Relaxed structures: amorphous SrZrO3 on 4H-SiC

The learned potential PET-MAD made the insulator by melting and quenching. DFT then relaxed each cell, the stacks only partly.

A periodic stack with two interfaces, and hydrogen caps where the channel is cut (C120H24O69Si120Sr19Zr19), relaxed in r2SCAN:
371
Lattice="9.2284 5.328 0 -9.2284 5.328 0 0 0 49.5561" pbc="T T T"
Si -0.024 5.362 0
Si 1.556 7.969 0.011
Si -1.506 8.014 0.069
Si -3.074 5.328 0.459
C -0.02 1.769 0.568
C 3.05 1.79 0.554
C -4.632 4.446 0.637
C 4.613 4.42 0.594
C 1.516 4.464 0.588
C 7.694 4.458 0.611
C 3.099 7.097 0.599
C 6.145 7.104 0.562
C 1.526 9.761 0.6
C -1.531 4.439 0.677
C -3.066 7.117 0.667
C 0.008 7.112 0.654
Si -0.005 1.767 2.47
Si 3.061 1.785 2.475
Si 1.539 4.447 2.479
Si 4.607 4.438 2.483
Si 7.698 4.45 2.497
Si 0.011 7.107 2.525
Si 3.084 7.095 2.486
Si 6.15 7.094 2.479
Si 1.529 9.771 2.488
Si -4.627 4.434 2.56
Si -1.526 4.433 2.573
Si -3.075 7.116 2.576
C -1.538 0.888 3.142
C 1.538 0.888 3.142
C -6.152 3.552 3.142
C -3.076 3.552 3.142
C 0 3.552 3.142
C 3.076 3.552 3.142
C 6.152 3.552 3.142
C -4.614 6.216 3.142
C -1.538 6.216 3.142
C 1.538 6.216 3.142
C 4.614 6.216 3.142
C 0 8.88 3.142
Si -1.538 0.888 5.036
Si 1.538 0.888 5.036
Si -6.152 3.552 5.036
Si -3.076 3.552 5.036
Si 0 3.552 5.036
Si 3.076 3.552 5.036
Si 6.152 3.552 5.036
Si -4.614 6.216 5.036
Si -1.538 6.216 5.036
Si 1.538 6.216 5.036
Si 4.614 6.216 5.036
Si 0 8.88 5.036
C -3.076 1.776 5.666
C 0 1.776 5.666
C 3.076 1.776 5.666
C -7.69 4.44 5.666
C -4.614 4.44 5.666
C -1.538 4.44 5.666
C 1.538 4.44 5.666
C 4.614 4.44 5.666
C 7.69 4.44 5.666
C -3.076 7.104 5.666
C 0 7.104 5.666
C 3.076 7.104 5.666
Si -3.076 1.776 7.554
Si 0 1.776 7.554
Si 3.076 1.776 7.554
Si -7.69 4.44 7.554
Si -4.614 4.44 7.554
Si -1.538 4.44 7.554
Si 1.538 4.44 7.554
Si 4.614 4.44 7.554
Si 7.69 4.44 7.554
Si -3.076 7.104 7.554
Si 0 7.104 7.554
Si 3.076 7.104 7.554
C 0 0 8.178
C -4.614 2.664 8.178
C -1.538 2.664 8.178
C 1.538 2.664 8.178
C 4.614 2.664 8.178
C -6.152 5.328 8.178
C -3.076 5.328 8.178
C 0 5.328 8.178
C 3.076 5.328 8.178
C 6.152 5.328 8.178
C -1.538 7.992 8.178
C 1.538 7.992 8.178
Si 0 0 10.071
Si -4.614 2.664 10.071
Si -1.538 2.664 10.071
Si 1.538 2.664 10.071
Si 4.614 2.664 10.071
Si -6.152 5.328 10.071
Si -3.076 5.328 10.071
Si 0 5.328 10.071
Si 3.076 5.328 10.071
Si 6.152 5.328 10.071
Si -1.538 7.992 10.071
Si 1.538 7.992 10.071
C -3.076 1.776 10.702
C 0 1.776 10.702
C 3.076 1.776 10.702
C -7.69 4.44 10.702
C -4.614 4.44 10.702
C -1.538 4.44 10.702
C 1.538 4.44 10.702
C 4.614 4.44 10.702
C 7.69 4.44 10.702
C -3.076 7.104 10.702
C 0 7.104 10.702
C 3.076 7.104 10.702
H -3.076 1.776 11.772
H 0 1.776 11.772
H 3.076 1.776 11.772
H -7.69 4.44 11.772
H -4.614 4.44 11.772
H -1.538 4.44 11.772
H 1.538 4.44 11.772
H 4.614 4.44 11.772
H 7.69 4.44 11.772
H -3.076 7.104 11.772
H 0 7.104 11.772
H 3.076 7.104 11.772
H -3.076 1.776 15.632
H 0 1.776 15.632
H 3.076 1.776 15.632
H -7.69 4.44 15.632
H -4.614 4.44 15.632
H -1.538 4.44 15.632
H 1.538 4.44 15.632
H 4.614 4.44 15.632
H 7.69 4.44 15.632
H -3.076 7.104 15.632
H 0 7.104 15.632
H 3.076 7.104 15.632
C -3.076 1.776 16.702
C 0 1.776 16.702
C 3.076 1.776 16.702
C -7.69 4.44 16.702
C -4.614 4.44 16.702
C -1.538 4.44 16.702
C 1.538 4.44 16.702
C 4.614 4.44 16.702
C 7.69 4.44 16.702
C -3.076 7.104 16.702
C 0 7.104 16.702
C 3.076 7.104 16.702
Si 0 0 17.333
Si -4.614 2.664 17.333
Si -1.538 2.664 17.333
Si 1.538 2.664 17.333
Si 4.614 2.664 17.333
Si -6.152 5.328 17.333
Si -3.076 5.328 17.333
Si 0 5.328 17.333
Si 3.076 5.328 17.333
Si 6.152 5.328 17.333
Si -1.538 7.992 17.333
Si 1.538 7.992 17.333
C 0 0 19.227
C -4.614 2.664 19.227
C -1.538 2.664 19.227
C 1.538 2.664 19.227
C 4.614 2.664 19.227
C -6.152 5.328 19.227
C -3.076 5.328 19.227
C 0 5.328 19.227
C 3.076 5.328 19.227
C 6.152 5.328 19.227
C -1.538 7.992 19.227
C 1.538 7.992 19.227
Si -3.076 1.776 19.85
Si 0 1.776 19.85
Si 3.076 1.776 19.85
Si -7.69 4.44 19.85
Si -4.614 4.44 19.85
Si -1.538 4.44 19.85
Si 1.538 4.44 19.85
Si 4.614 4.44 19.85
Si 7.69 4.44 19.85
Si -3.076 7.104 19.85
Si 0 7.104 19.85
Si 3.076 7.104 19.85
C -3.076 1.776 21.738
C 0 1.776 21.738
C 3.076 1.776 21.738
C -7.69 4.44 21.738
C -4.614 4.44 21.738
C -1.538 4.44 21.738
C 1.538 4.44 21.738
C 4.614 4.44 21.738
C 7.69 4.44 21.738
C -3.076 7.104 21.738
C 0 7.104 21.738
C 3.076 7.104 21.738
Si -1.538 0.888 22.369
Si 1.538 0.888 22.369
Si -6.152 3.552 22.369
Si -3.076 3.552 22.369
Si 0 3.552 22.369
Si 3.076 3.552 22.369
Si 6.152 3.552 22.369
Si -4.614 6.216 22.369
Si -1.538 6.216 22.369
Si 1.538 6.216 22.369
Si 4.614 6.216 22.369
Si 0 8.88 22.369
C -1.538 0.888 24.262
C 1.538 0.888 24.262
C -6.152 3.552 24.262
C -3.076 3.552 24.262
C 0 3.552 24.262
C 3.076 3.552 24.262
C 6.152 3.552 24.262
C -4.614 6.216 24.262
C -1.538 6.216 24.262
C 1.538 6.216 24.262
C 4.614 6.216 24.262
C 0 8.88 24.262
Si -0.001 1.785 24.881
Si 3.078 1.776 24.928
Si -4.617 4.441 24.893
Si -1.537 4.445 24.889
Si 1.531 4.441 24.913
Si 4.612 4.426 24.874
Si 7.686 4.44 24.868
Si -3.058 7.105 24.91
Si 0.011 7.101 24.901
Si 3.083 7.094 24.885
Si 6.15 7.102 24.878
Si 1.523 9.761 24.934
C 4.609 4.389 26.741
C 7.668 4.454 26.723
C -0.01 1.813 26.756
C -4.63 4.441 26.792
C 1.517 4.444 26.812
C -1.548 4.452 26.77
C -3.003 7.105 26.811
C 0.048 7.101 26.776
C 3.127 7.062 26.774
C 6.152 7.093 26.768
C -6.149 7.099 26.854
C 1.487 9.748 26.929
Si -1.555 2.697 27.344
Si 6.115 5.282 27.333
Si -0.118 0.077 27.391
Si -4.593 2.658 27.39
Si -3.07 5.329 27.39
Si 3.093 5.257 27.369
Si -1.427 8.049 27.436
Si 1.51 2.677 27.471
Si -6.174 5.32 27.452
Si -0.029 5.359 27.481
Si 1.605 7.88 27.456
Si -4.543 7.961 27.452
O -0.456 0.331 29.012
O -1.69 2.722 29.016
O 3.2 5.16 29.029
O 6.033 5.266 28.975
O -1.138 8.277 29.018
O -4.574 2.694 29.08
O 1.402 2.693 29.091
O -6.16 5.187 29.125
O -3.183 5.265 29.056
O -0.196 5.451 29.072
O 1.904 7.65 29.105
O -4.367 7.913 29.059
Zr 7.141 6.447 30.072
Sr 0.828 9.447 30.104
Zr -4.608 4.558 30.273
Zr 3.367 6.653 30.308
Sr 3.172 2.951 30.501
Sr -2.471 7.148 30.476
Sr -0.192 3.83 30.652
O 5.372 6.507 31.395
O -4.929 6.165 31.489
O 3.625 8.531 31.639
O -1.045 1.47 31.793
O -2.921 4.054 31.765
O 2.503 5.761 31.826
O 0.147 9.529 32.39
O 1.814 1.908 32.586
Zr -3.871 2.597 32.809
O -0.285 4.71 32.965
O -2.356 6.973 32.994
Zr 0.267 0.671 33.119
Sr 1.8 7.956 33.252
Zr -5.68 6.116 33.397
Zr -2.065 5.141 33.548
Sr 1.907 4.212 33.759
O -4.301 4.664 33.996
O -7.215 5.047 34.223
O -2.463 2.966 34.499
O 4.139 7.45 34.501
O -5.219 7.619 34.496
O -0.497 0.963 35.004
O 1.585 6.381 35.009
Sr -2.742 8.213 35.047
O -1.903 5.803 35.594
Zr -4.117 3.536 35.777
O 0.367 4.039 35.904
O 4.228 4.611 36.036
Zr -0.879 2.604 36.166
Zr 3.245 6.23 36.229
Sr -8.346 4.864 36.415
Zr 0.042 6.231 36.376
O -0.432 8.175 36.368
Sr 3.644 2.464 36.906
O -4.799 5.147 36.863
O -2.48 3.511 37.132
O 4.106 7.749 37.189
O -3.245 7.555 37.497
O 1.77 5.887 37.602
O 0.322 1.87 37.707
Zr -2.9 5.63 37.745
O -0.92 5.914 38.279
O 0.963 9.871 38.821
Sr -1.34 8.391 38.897
Sr -5.733 3.869 39.003
Sr 0.678 4.093 38.953
O 2.948 2.335 39.27
O -3.803 5.361 39.533
Zr 1.363 1.044 39.701
Zr -4.635 6.947 40.556
O -3.05 8.13 40.658
O 0.335 2.292 40.772
O -6.425 5.432 40.752
O -4.712 6.773 42.477
Sr -6.166 4.957 43.239
Sr 0.151 2.437 43.383
Sr -2.994 8.107 43.467
O -8.268 5.65 43.974
O 1.507 3.346 45.052
O 4.769 3.43 45.283
O 7.275 4.725 45.256
O 3.879 7.492 45.303
O -1.735 4.032 45.364
O -5.348 4.996 45.461
Sr 3.002 5.242 45.514
O 0.617 5.724 45.558
O -1.969 7.302 45.626
O 1.049 8.717 45.643
O -0.528 1.794 45.678
Zr -0.068 10.56 45.676
Sr -2.942 1.821 46.227
Sr 2.988 1.882 46.322
Zr -0.032 3.753 46.377
Zr 3.053 8.786 46.508
Sr -3.181 5.292 46.622
Zr -0.036 7.191 46.563
Zr -3.018 8.861 46.635
O 3.12 5.26 47.842
O 0.018 10.56 47.792
O 1.345 2.796 47.855
O -4.613 2.886 47.873
O -1.597 2.978 47.914
O -6.128 5.215 47.908
O 6.164 5.215 47.869
O -0.268 5.441 47.926
O -4.374 7.804 47.907
O 1.55 7.852 47.934
O -1.535 7.973 47.994
Si 3.078 5.313 49.429
Si 0.003 10.646 49.423
Si -4.615 2.671 49.502
Si -1.548 2.684 49.5
Si 1.478 2.704 49.469
Si -6.189 5.329 49.517
Si 6.143 5.308 49.513
Si -4.612 7.974 49.531

A periodic stack with two interfaces, and hydrogen caps where the channel is cut (C120H24O69Si120Sr19Zr19), relaxed in r2SCAN:
371
Lattice="9.2284 5.328 0 -9.2284 5.328 0 0 0 47.4667" pbc="T T T"
Si 6.193 5.355 0.029
Si 1.487 8.029 0.003
Si -4.595 7.989 0.085
Si 3.088 5.316 0.459
C -3.077 1.782 0.627
C 0.021 1.799 0.55
C -4.601 4.408 0.559
C -1.518 4.447 0.565
C 1.541 4.418 0.615
C -7.673 4.463 0.609
C -3.062 7.093 0.603
C -0.008 7.087 0.599
C 3.036 7.107 0.648
C -1.513 9.775 0.629
C 4.645 4.446 0.681
C -6.117 7.079 0.652
Si -3.068 1.785 2.501
Si 0.003 1.777 2.473
Si -7.69 4.448 2.496
Si -4.605 4.435 2.47
Si -1.539 4.446 2.464
Si -6.148 7.087 2.522
Si -3.07 7.091 2.496
Si -0.011 7.099 2.491
Si -1.527 9.771 2.505
Si 1.524 4.432 2.553
Si 4.628 4.437 2.584
Si 3.068 7.115 2.565
C -1.538 0.888 3.142
C 1.538 0.888 3.142
C -6.152 3.552 3.142
C -3.076 3.552 3.142
C 0 3.552 3.142
C 3.076 3.552 3.142
C 6.152 3.552 3.142
C -4.614 6.216 3.142
C -1.538 6.216 3.142
C 1.538 6.216 3.142
C 4.614 6.216 3.142
C 0 8.88 3.142
Si -1.538 0.888 5.036
Si 1.538 0.888 5.036
Si -6.152 3.552 5.036
Si -3.076 3.552 5.036
Si 0 3.552 5.036
Si 3.076 3.552 5.036
Si 6.152 3.552 5.036
Si -4.614 6.216 5.036
Si -1.538 6.216 5.036
Si 1.538 6.216 5.036
Si 4.614 6.216 5.036
Si 0 8.88 5.036
C -3.076 1.776 5.666
C 0 1.776 5.666
C 3.076 1.776 5.666
C -7.69 4.44 5.666
C -4.614 4.44 5.666
C -1.538 4.44 5.666
C 1.538 4.44 5.666
C 4.614 4.44 5.666
C 7.69 4.44 5.666
C -3.076 7.104 5.666
C 0 7.104 5.666
C 3.076 7.104 5.666
Si -3.076 1.776 7.554
Si 0 1.776 7.554
Si 3.076 1.776 7.554
Si -7.69 4.44 7.554
Si -4.614 4.44 7.554
Si -1.538 4.44 7.554
Si 1.538 4.44 7.554
Si 4.614 4.44 7.554
Si 7.69 4.44 7.554
Si -3.076 7.104 7.554
Si 0 7.104 7.554
Si 3.076 7.104 7.554
C 0 0 8.178
C -4.614 2.664 8.178
C -1.538 2.664 8.178
C 1.538 2.664 8.178
C 4.614 2.664 8.178
C -6.152 5.328 8.178
C -3.076 5.328 8.178
C 0 5.328 8.178
C 3.076 5.328 8.178
C 6.152 5.328 8.178
C -1.538 7.992 8.178
C 1.538 7.992 8.178
Si 0 0 10.071
Si -4.614 2.664 10.071
Si -1.538 2.664 10.071
Si 1.538 2.664 10.071
Si 4.614 2.664 10.071
Si -6.152 5.328 10.071
Si -3.076 5.328 10.071
Si 0 5.328 10.071
Si 3.076 5.328 10.071
Si 6.152 5.328 10.071
Si -1.538 7.992 10.071
Si 1.538 7.992 10.071
C -3.076 1.776 10.702
C 0 1.776 10.702
C 3.076 1.776 10.702
C -7.69 4.44 10.702
C -4.614 4.44 10.702
C -1.538 4.44 10.702
C 1.538 4.44 10.702
C 4.614 4.44 10.702
C 7.69 4.44 10.702
C -3.076 7.104 10.702
C 0 7.104 10.702
C 3.076 7.104 10.702
H -3.076 1.776 11.772
H 0 1.776 11.772
H 3.076 1.776 11.772
H -7.69 4.44 11.772
H -4.614 4.44 11.772
H -1.538 4.44 11.772
H 1.538 4.44 11.772
H 4.614 4.44 11.772
H 7.69 4.44 11.772
H -3.076 7.104 11.772
H 0 7.104 11.772
H 3.076 7.104 11.772
H -3.076 1.776 15.632
H 0 1.776 15.632
H 3.076 1.776 15.632
H -7.69 4.44 15.632
H -4.614 4.44 15.632
H -1.538 4.44 15.632
H 1.538 4.44 15.632
H 4.614 4.44 15.632
H 7.69 4.44 15.632
H -3.076 7.104 15.632
H 0 7.104 15.632
H 3.076 7.104 15.632
C -3.076 1.776 16.702
C 0 1.776 16.702
C 3.076 1.776 16.702
C -7.69 4.44 16.702
C -4.614 4.44 16.702
C -1.538 4.44 16.702
C 1.538 4.44 16.702
C 4.614 4.44 16.702
C 7.69 4.44 16.702
C -3.076 7.104 16.702
C 0 7.104 16.702
C 3.076 7.104 16.702
Si 0 0 17.333
Si -4.614 2.664 17.333
Si -1.538 2.664 17.333
Si 1.538 2.664 17.333
Si 4.614 2.664 17.333
Si -6.152 5.328 17.333
Si -3.076 5.328 17.333
Si 0 5.328 17.333
Si 3.076 5.328 17.333
Si 6.152 5.328 17.333
Si -1.538 7.992 17.333
Si 1.538 7.992 17.333
C 0 0 19.227
C -4.614 2.664 19.227
C -1.538 2.664 19.227
C 1.538 2.664 19.227
C 4.614 2.664 19.227
C -6.152 5.328 19.227
C -3.076 5.328 19.227
C 0 5.328 19.227
C 3.076 5.328 19.227
C 6.152 5.328 19.227
C -1.538 7.992 19.227
C 1.538 7.992 19.227
Si -3.076 1.776 19.85
Si 0 1.776 19.85
Si 3.076 1.776 19.85
Si -7.69 4.44 19.85
Si -4.614 4.44 19.85
Si -1.538 4.44 19.85
Si 1.538 4.44 19.85
Si 4.614 4.44 19.85
Si 7.69 4.44 19.85
Si -3.076 7.104 19.85
Si 0 7.104 19.85
Si 3.076 7.104 19.85
C -3.076 1.776 21.738
C 0 1.776 21.738
C 3.076 1.776 21.738
C -7.69 4.44 21.738
C -4.614 4.44 21.738
C -1.538 4.44 21.738
C 1.538 4.44 21.738
C 4.614 4.44 21.738
C 7.69 4.44 21.738
C -3.076 7.104 21.738
C 0 7.104 21.738
C 3.076 7.104 21.738
Si -1.538 0.888 22.369
Si 1.538 0.888 22.369
Si -6.152 3.552 22.369
Si -3.076 3.552 22.369
Si 0 3.552 22.369
Si 3.076 3.552 22.369
Si 6.152 3.552 22.369
Si -4.614 6.216 22.369
Si -1.538 6.216 22.369
Si 1.538 6.216 22.369
Si 4.614 6.216 22.369
Si 0 8.88 22.369
C -1.538 0.888 24.262
C 1.538 0.888 24.262
C -6.152 3.552 24.262
C -3.076 3.552 24.262
C 0 3.552 24.262
C 3.076 3.552 24.262
C 6.152 3.552 24.262
C -4.614 6.216 24.262
C -1.538 6.216 24.262
C 1.538 6.216 24.262
C 4.614 6.216 24.262
C 0 8.88 24.262
Si -3.071 1.779 24.885
Si 0.007 1.775 24.87
Si -7.689 4.444 24.918
Si -4.617 4.439 24.909
Si -1.535 4.444 24.885
Si 1.53 4.436 24.901
Si 4.604 4.439 24.879
Si 7.683 4.442 24.877
Si -6.154 7.093 24.902
Si -3.072 7.092 24.915
Si -0.007 7.109 24.921
Si 3.07 7.106 24.904
C 0.019 1.769 26.73
C 7.645 4.464 26.748
C -3.063 1.79 26.784
C -4.624 4.425 26.807
C -1.53 4.443 26.752
C 1.503 4.428 26.788
C 4.571 4.441 26.761
C -7.702 4.455 26.826
C -6.15 7.076 26.788
C -3.075 7.075 26.838
C -0.03 7.128 26.825
C 3.054 7.108 26.813
Si -1.467 2.679 27.341
Si 1.544 2.635 27.422
Si -0.026 5.338 27.449
Si 3.008 5.324 27.383
Si 6.094 5.34 27.351
Si 9.186 5.345 27.357
Si -4.63 7.976 27.362
Si 4.609 7.975 27.384
Si -1.576 8.05 27.442
Si -6.144 5.312 27.506
Si -3.058 5.26 27.451
Si 1.505 8.013 27.472
O 1.562 2.534 29.035
O -1.312 2.735 28.982
O 4.596 2.715 28.999
O 2.942 5.271 29.049
O 5.921 5.347 29.024
O 8.993 5.409 28.992
O -3.019 5.004 29.088
O -0.054 5.359 29.072
O 4.715 7.905 29.061
O 1.488 8.047 29.093
O -1.654 8.328 29.071
O -6.071 5.262 29.157
Zr -2.889 3.041 30.118
Zr 4.285 4.344 30.168
Zr 7.55 4.84 30.314
Sr -0.197 7.209 30.489
Sr 0.985 4.002 30.642
Sr -7.814 6.039 30.601
Sr -4.322 6.321 30.673
Sr 3.064 8.436 30.749
O 6.041 3.725 31.289
O -2.082 1.387 31.351
O 3.371 3.041 31.505
O -3.551 4.08 31.631
O -0.275 9.65 31.587
O 4.051 5.619 31.903
O 1.52 7.056 32.202
O -6.462 4.998 32.581
O 0.236 2.631 32.768
Zr 5.043 4.012 33.044
Zr -1.412 1.509 33.386
Zr 2.775 6.249 33.529
Sr 2.523 1.872 33.643
Sr 0.686 8.98 33.659
O -4.098 7.41 33.773
Sr -4.358 4.197 33.856
O 6.295 5.241 33.956
O 3.276 4.383 34.208
O 3.941 7.422 34.502
O -0.118 0.446 34.563
O -1.973 2.876 34.689
Sr 0.275 4.094 34.959
O 1.23 6.425 35.016
O -1.287 7.545 34.984
Zr -3.205 7.176 35.646
O -3.755 5.323 35.938
O 1.477 2.272 35.975
Sr 4.916 5.544 35.981
Zr 0.417 0.685 36.516
Zr 0.016 7.173 36.453
O 0.861 9.197 36.499
O 4.929 3.196 36.559
Sr -2.767 3.465 37.173
O 0.162 5.212 37.322
O -1.943 7.047 37.456
O -1.056 1.234 37.702
Sr 2.993 2.737 37.776
O 5.575 6.575 38.047
O -7.377 5.84 38.091
O 2.92 5.19 38.421
Zr 1.853 9.187 38.434
O -5.517 3.213 38.545
O 0.567 7.569 38.523
Zr 0.947 5.564 39.172
Zr 3.989 6.584 39.344
Zr 7.072 5.952 39.397
Zr -2.013 7.439 39.354
O -1.594 9.395 39.527
O -2.747 3.731 39.631
O -3.884 7.187 39.964
O 0.794 3.76 40.136
O -0.921 5.899 40.205
O -7.265 4.365 40.394
Sr -4.654 4.835 40.43
O 5.289 5.644 40.485
O 2.234 6.759 40.514
O -1.137 1.691 40.762
Zr -1.184 3.787 40.799
Sr 1.078 1.055 41.291
Sr 4.275 3.547 41.645
Zr 2.044 8.339 41.965
O -5.314 3.293 42.344
O -1.544 4.107 42.72
O 2.295 2.268 43.008
O -8.023 4.643 43
O 0.946 7.329 43.344
O -1.604 9.02 43.441
O -4.085 7.333 43.518
O 4.422 4.768 43.64
Sr -1.547 6.291 44.049
Sr -3.552 3.366 44.264
Sr 0.108 3.052 44.356
Zr 5.92 3.844 44.518
Zr 0.17 9.09 44.47
Zr -5.826 7.064 44.588
Sr 2.653 6.218 44.777
O 0.209 5.24 45.718
O -3.049 5.309 45.72
O -1.669 2.659 45.766
O 1.902 2.694 45.825
O -9.187 5.304 45.778
O -6.069 5.445 45.756
O 4.352 7.68 45.846
O -1.53 8.069 45.798
O 1.43 8.077 45.849
O 4.617 2.821 45.917
O 6.132 5.263 45.89
Si -3.06 5.31 47.339
Si 0.014 5.321 47.344
Si 0.015 0.016 47.415
Si 1.62 2.637 47.448
Si -1.562 2.672 47.374
Si -6.119 5.312 47.404
Si 4.594 7.935 47.418
Si -1.534 8.001 47.441
